Relaxed structures: P63/mmc PdTe(10-10) on Pnma GeSe(100)

5 cells of PdTe(10-10) on 7 of GeSe(100), with [0001] along [011]; the film is strained by +4.7% and −2.8% in the plane and −0.8% along its normal. The learned potential PET-MAD placed the film on the substrate, for up to three pairs of terminations. DFT then relaxed up to 6 Å on each side of the interface, with the rest of the substrate held and the rest of the film rigid, and the same atoms of each slab alone.

The interface (70 Ge, 40 Pd, 70 Se and 40 Te atoms), relaxed in r2SCAN+rVV10:
220
Lattice="3.7854 4.5711 0 -15.1417 13.7133 0 0 0 53.76" pbc="T T F"
Ge -0.952 2.819 6.552
Ge -4.737 7.391 6.552
Ge -0.952 7.391 6.552
Ge -12.308 11.962 6.552
Ge -8.523 11.962 6.552
Ge -4.737 11.962 6.552
Ge -12.308 16.533 6.552
Se -2.842 4.536 6.764
Se 0.943 4.536 6.764
Se -6.628 9.107 6.764
Se -2.842 9.107 6.764
Se -14.198 13.678 6.764
Se -10.413 13.678 6.764
Se -6.628 13.678 6.764
Se -0.948 2.262 9.025
Se -4.734 6.833 9.025
Se -0.948 6.833 9.025
Se -12.305 11.404 9.025
Se -8.519 11.404 9.025
Se -4.734 11.404 9.025
Se -12.305 15.975 9.025
Ge -2.841 5.123 9.241
Ge 0.944 5.123 9.241
Ge -10.412 9.694 9.241
Ge -6.627 9.694 9.241
Ge -2.842 9.694 9.241
Ge -14.198 14.265 9.241
Ge -10.412 14.265 9.241
Ge -0.946 4.04 12.069
Ge 2.839 4.04 12.069
Ge -8.517 8.611 12.069
Ge -4.732 8.611 12.069
Ge -0.946 8.611 12.069
Ge -12.303 13.182 12.069
Ge -8.517 13.182 12.069
Se 0.946 2.337 12.336
Se -6.625 6.908 12.336
Se -2.839 6.908 12.336
Se 0.946 6.908 12.336
Se -10.41 11.479 12.336
Se -6.625 11.479 12.336
Se -10.41 16.05 12.336
Se -4.732 4.623 14.565
Se -0.946 4.623 14.565
Se 2.839 4.623 14.565
Se -8.517 9.194 14.565
Se -4.732 9.194 14.565
Se -12.303 13.765 14.565
Se -8.517 13.765 14.565
Ge 0.946 1.754 14.833
Ge -6.625 6.325 14.833
Ge -2.839 6.325 14.833
Ge 0.946 6.325 14.833
Ge -10.41 10.896 14.833
Ge -6.625 10.896 14.833
Ge -10.41 15.467 14.833
Ge -0.946 2.817 17.521
Ge -4.732 7.388 17.521
Ge -0.946 7.388 17.521
Ge -12.303 11.959 17.521
Ge -8.517 11.959 17.521
Ge -4.732 11.959 17.521
Ge -12.303 16.53 17.521
Se -2.839 4.519 17.789
Se 0.946 4.52 17.789
Se -6.624 9.091 17.789
Se -2.839 9.091 17.789
Se -14.195 13.662 17.789
Se -10.41 13.662 17.789
Se -6.625 13.662 17.789
Se -0.946 2.234 20.017
Se -4.732 6.805 20.017
Se -0.946 6.805 20.017
Se -12.303 11.376 20.017
Se -8.517 11.376 20.017
Se -4.732 11.376 20.017
Se -12.303 15.947 20.017
Ge -2.839 5.103 20.285
Ge 0.946 5.103 20.285
Ge -10.41 9.674 20.285
Ge -6.625 9.674 20.285
Ge -2.839 9.674 20.285
Ge -14.195 14.245 20.285
Ge -10.41 14.245 20.285
Ge -0.946 4.04 22.973
Ge 2.839 4.04 22.973
Ge -8.517 8.611 22.973
Ge -4.732 8.611 22.973
Ge -0.946 8.611 22.973
Ge -12.303 13.182 22.973
Ge -8.517 13.182 22.973
Se 0.946 2.337 23.241
Se -6.625 6.908 23.241
Se -2.839 6.908 23.241
Se 0.946 6.908 23.241
Se -10.41 11.479 23.241
Se -6.625 11.479 23.241
Se -10.41 16.05 23.241
Se -4.732 4.623 25.469
Se -0.946 4.623 25.469
Se 2.839 4.623 25.469
Se -8.517 9.194 25.469
Se -4.732 9.194 25.469
Se -12.303 13.765 25.469
Se -8.517 13.765 25.469
Ge 0.946 1.754 25.737
Ge -6.625 6.325 25.737
Ge -2.839 6.325 25.737
Ge 0.946 6.325 25.737
Ge -10.41 10.896 25.737
Ge -6.625 10.896 25.737
Ge -10.41 15.467 25.737
Ge -4.724 7.45 28.427
Ge -12.295 16.58 28.492
Ge -0.941 2.829 28.569
Ge -0.943 7.407 28.624
Ge -12.288 11.983 28.568
Ge -8.499 11.989 28.554
Ge -4.742 11.979 28.597
Se -6.633 9.13 28.659
Se -14.175 13.7 28.712
Se -2.828 4.542 28.788
Se 0.937 4.554 28.788
Se -2.833 9.139 28.804
Se -10.393 13.695 28.776
Se -6.62 13.699 28.832
Se -4.756 6.889 30.922
Se -12.288 16.015 30.987
Se -0.935 2.251 31.067
Se -0.936 6.842 31.128
Se -12.3 11.444 31.087
Se -8.488 11.399 31.051
Se -4.717 11.442 31.12
Ge -6.592 9.702 31.178
Ge -14.156 14.275 31.226
Ge 0.948 5.097 31.289
Ge -2.87 5.169 31.267
Ge -10.41 9.718 31.33
Ge -2.819 9.725 31.292
Ge -10.407 14.299 31.253
Te -1.069 4.088 34.242
Te -7.112 9.53 34.214
Te -10.159 12.251 34.23
Te -4.074 6.764 34.254
Te -13.206 14.967 34.251
Pd -0.476 1.521 35.433
Pd 1.352 3.809 35.417
Pd -3.496 4.264 35.446
Pd -1.653 6.556 35.441
Pd -6.516 7 35.408
Pd -4.685 9.296 35.409
Pd -9.56 9.753 35.401
Pd -7.724 12.041 35.411
Pd -12.589 12.471 35.415
Pd -10.755 14.764 35.427
Te 0.833 6.324 36.438
Te -2.208 9.07 36.442
Te -5.226 11.812 36.423
Te -8.261 14.551 36.426
Te -11.295 17.286 36.426
Te 0.445 2.674 37.782
Te -2.585 5.414 37.792
Te -5.615 8.157 37.778
Te -8.641 10.895 37.764
Te -11.669 13.636 37.782
Pd -2.022 2.898 38.907
Pd -0.112 5.192 38.898
Pd -5.056 5.642 38.901
Pd -3.15 7.934 38.907
Pd -8.083 8.384 38.898
Pd -6.172 10.678 38.895
Pd -11.108 11.119 38.892
Pd -9.205 13.42 38.904
Pd -14.143 13.868 38.892
Pd -12.229 16.157 38.902
Te 2.335 4.956 40.12
Te -0.693 7.699 40.12
Te -3.721 10.441 40.12
Te -6.75 13.184 40.12
Te -9.778 15.927 40.12
Te -1.071 4.041 41.294
Te -4.1 6.784 41.294
Te -7.128 9.527 41.294
Te -10.156 12.269 41.294
Te -13.185 15.012 41.294
Pd -0.497 1.535 42.487
Pd 1.373 3.796 42.489
Pd -3.525 4.278 42.487
Pd -1.655 6.539 42.489
Pd -6.553 7.021 42.487
Pd -4.684 9.281 42.489
Pd -9.582 9.763 42.487
Pd -7.712 12.024 42.489
Pd -12.61 12.506 42.487
Pd -10.74 14.767 42.489
Te 0.818 6.318 43.621
Te -2.211 9.06 43.621
Te -5.239 11.803 43.621
Te -8.267 14.546 43.621
Te -11.296 17.288 43.621
Te 0.441 2.652 44.969
Te -2.587 5.395 44.969
Te -5.616 8.137 44.969
Te -8.644 10.88 44.969
Te -11.672 13.623 44.969
Pd -2.061 2.869 45.978
Pd -0.084 5.176 45.974
Pd -5.089 5.612 45.978
Pd -3.112 7.918 45.974
Pd -8.117 8.355 45.978
Pd -6.141 10.661 45.974
Pd -11.146 11.098 45.978
Pd -9.169 13.404 45.974
Pd -14.174 13.84 45.978
Pd -12.197 16.146 45.974
Te 2.336 4.937 47.185
Te -0.692 7.679 47.185
Te -3.721 10.422 47.185
Te -6.749 13.165 47.185
Te -9.777 15.907 47.185

The strained slab of P63/mmc PdTe(10-10) alone (40 Pd and 40 Te atoms), relaxed in r2SCAN+rVV10:
80
Lattice="3.7854 4.5711 0 -15.1417 13.7133 0 0 0 26.88" pbc="T T F"
Te -1.065 4.049 6.966
Te -4.093 6.791 6.966
Te -7.121 9.534 6.966
Te -10.15 12.277 6.966
Te -13.178 15.019 6.966
Pd -0.46 1.537 8.168
Pd 1.359 3.819 8.166
Pd -3.488 4.28 8.168
Pd -1.669 6.561 8.166
Pd -6.516 7.022 8.168
Pd -4.697 9.304 8.166
Pd -9.545 9.765 8.168
Pd -7.726 12.047 8.166
Pd -12.573 12.508 8.168
Pd -10.754 14.789 8.166
Te 0.828 6.336 9.165
Te -2.2 9.079 9.165
Te -5.229 11.821 9.165
Te -8.257 14.564 9.165
Te -11.285 17.307 9.165
Te 0.448 2.684 10.522
Te -2.58 5.427 10.522
Te -5.609 8.169 10.522
Te -8.637 10.912 10.522
Te -11.665 13.655 10.522
Pd -2.021 2.912 11.633
Pd -0.112 5.205 11.636
Pd -5.049 5.655 11.633
Pd -3.141 7.948 11.636
Pd -8.077 8.397 11.633
Pd -6.169 10.691 11.636
Pd -11.106 11.14 11.633
Pd -9.197 13.434 11.636
Pd -14.134 13.883 11.633
Pd -12.226 16.176 11.636
Te 2.342 4.975 12.854
Te -0.686 7.718 12.854
Te -3.715 10.461 12.854
Te -6.743 13.203 12.854
Te -9.771 15.946 12.854
Te -1.065 4.061 14.028
Te -4.093 6.803 14.028
Te -7.121 9.546 14.028
Te -10.15 12.289 14.028
Te -13.178 15.031 14.028
Pd -0.49 1.555 15.221
Pd 1.38 3.815 15.223
Pd -3.519 4.297 15.221
Pd -1.649 6.558 15.223
Pd -6.547 7.04 15.221
Pd -4.677 9.301 15.223
Pd -9.575 9.783 15.221
Pd -7.705 12.043 15.223
Pd -12.604 12.525 15.221
Pd -10.733 14.786 15.223
Te 0.824 6.337 16.355
Te -2.204 9.079 16.355
Te -5.232 11.822 16.355
Te -8.261 14.565 16.355
Te -11.289 17.308 16.355
Te 0.448 2.672 17.703
Te -2.581 5.414 17.703
Te -5.609 8.157 17.703
Te -8.637 10.899 17.703
Te -11.666 13.642 17.703
Pd -2.054 2.889 18.711
Pd -0.077 5.195 18.708
Pd -5.082 5.631 18.711
Pd -3.106 7.938 18.708
Pd -8.111 8.374 18.711
Pd -6.134 10.68 18.708
Pd -11.139 11.117 18.711
Pd -9.162 13.423 18.708
Pd -14.168 13.86 18.711
Pd -12.191 16.166 18.708
Te 2.343 4.956 19.919
Te -0.686 7.699 19.919
Te -3.714 10.441 19.919
Te -6.742 13.184 19.919
Te -9.771 15.927 19.919
